Relaxed structures: Sb(0001) on TiO2(101) (rutile structure)

The metal film is strained to fit the substrate, and the learned potential PET-MAD placed it. DFT then relaxed the substrate's upper half and the film's two nearest planes, with the rest of the film rigid.

The substrate's slab alone (64 O and 32 Ti atoms), relaxed in r2SCAN+rVV10:
96
Lattice="0 4.5833 0 -21.8065 0 0 0 0 31.9023" pbc="T T F"
O -20.729 3.26 5.5
O -15.277 3.26 5.5
O -9.826 3.26 5.5
O -4.374 3.26 5.5
O -18.003 3.615 5.5
O -12.551 3.615 5.5
O -7.1 3.615 5.5
O -1.648 3.615 5.5
Ti -16.729 2.534 6.308
Ti -11.277 2.534 6.308
Ti -5.825 2.534 6.308
Ti -0.374 2.534 6.308
Ti -19.454 4.341 6.308
Ti -14.002 4.341 6.308
Ti -8.551 4.341 6.308
Ti -3.099 4.341 6.308
O -21.106 0.906 6.947
O -15.654 0.906 6.947
O -10.203 0.906 6.947
O -4.751 0.906 6.947
O -18.38 1.386 6.947
O -12.928 1.386 6.947
O -7.477 1.386 6.947
O -2.025 1.386 6.947
O -16.863 3.21 7.987
O -11.411 3.21 7.987
O -5.959 3.21 7.987
O -0.508 3.21 7.987
O -19.589 3.666 7.987
O -14.137 3.666 7.987
O -8.685 3.666 7.987
O -3.234 3.666 7.987
Ti -21.191 0.157 8.648
Ti -15.739 0.157 8.648
Ti -10.287 0.157 8.648
Ti -4.836 0.157 8.648
Ti -18.465 2.135 8.649
Ti -13.013 2.135 8.649
Ti -7.561 2.135 8.649
Ti -2.11 2.135 8.649
O -17.251 0.897 9.462
O -11.8 0.897 9.462
O -6.348 0.897 9.462
O -0.896 0.897 9.462
O -19.977 1.395 9.462
O -14.526 1.395 9.462
O -9.074 1.395 9.462
O -3.622 1.395 9.462
O -18.442 3.181 10.417
O -12.991 3.181 10.417
O -7.539 3.181 10.417
O -2.087 3.181 10.417
O -21.168 3.695 10.417
O -15.717 3.695 10.417
O -10.265 3.695 10.417
O -4.813 3.695 10.417
Ti -19.964 2.449 11.237
Ti -14.512 2.449 11.237
Ti -9.06 2.449 11.237
Ti -3.609 2.449 11.237
Ti -17.238 4.426 11.237
Ti -11.786 4.426 11.237
Ti -6.335 4.426 11.237
Ti -0.883 4.426 11.237
O -18.837 0.917 11.9
O -13.386 0.917 11.9
O -7.934 0.917 11.9
O -2.482 0.917 11.9
O -21.563 1.375 11.9
O -16.111 1.375 11.9
O -10.66 1.375 11.9
O -5.208 1.375 11.9
O -20.046 3.198 12.939
O -14.595 3.198 12.939
O -9.143 3.198 12.939
O -3.691 3.198 12.939
O -17.32 3.677 12.939
O -11.869 3.677 12.939
O -6.417 3.677 12.939
O -0.966 3.677 12.939
Ti -18.971 0.242 13.58
Ti -13.519 0.242 13.58
Ti -8.067 0.242 13.58
Ti -2.616 0.242 13.58
Ti -21.697 2.05 13.58
Ti -16.245 2.05 13.58
Ti -10.793 2.05 13.58
Ti -5.342 2.05 13.58
O -20.422 0.968 14.387
O -14.971 0.968 14.387
O -9.519 0.968 14.387
O -4.067 0.968 14.387
O -17.697 1.324 14.387
O -12.245 1.324 14.387
O -6.793 1.324 14.387
O -1.342 1.324 14.387

The strained film alone (36 Sb atoms), relaxed in r2SCAN+rVV10:
36
Lattice="0 4.5833 0 -21.8065 0 0 0 0 31.9023" pbc="T T F"
Sb -19.476 0.132 16.41
Sb -12.207 0.132 16.41
Sb -4.938 0.132 16.41
Sb -15.841 2.424 16.41
Sb -8.573 2.424 16.41
Sb -1.304 2.424 16.41
Sb -14.685 0.132 17.9
Sb -7.417 0.132 17.9
Sb -0.148 0.132 17.9
Sb -18.32 2.424 17.9
Sb -11.051 2.424 17.9
Sb -3.782 2.424 17.9
Sb -17.248 0.13 20.196
Sb -9.979 0.13 20.196
Sb -2.71 0.13 20.196
Sb -20.882 2.421 20.196
Sb -13.613 2.421 20.196
Sb -6.345 2.421 20.196
Sb -19.671 0.13 21.706
Sb -12.402 0.13 21.706
Sb -5.133 0.13 21.706
Sb -16.036 2.421 21.706
Sb -8.768 2.421 21.706
Sb -1.499 2.421 21.706
Sb -14.825 0.13 23.978
Sb -7.556 0.13 23.978
Sb -0.287 0.13 23.978
Sb -18.459 2.421 23.978
Sb -11.191 2.421 23.978
Sb -3.922 2.421 23.978
Sb -17.248 0.13 25.488
Sb -9.979 0.13 25.488
Sb -2.71 0.13 25.488
Sb -20.882 2.421 25.488
Sb -13.613 2.421 25.488
Sb -6.345 2.421 25.488
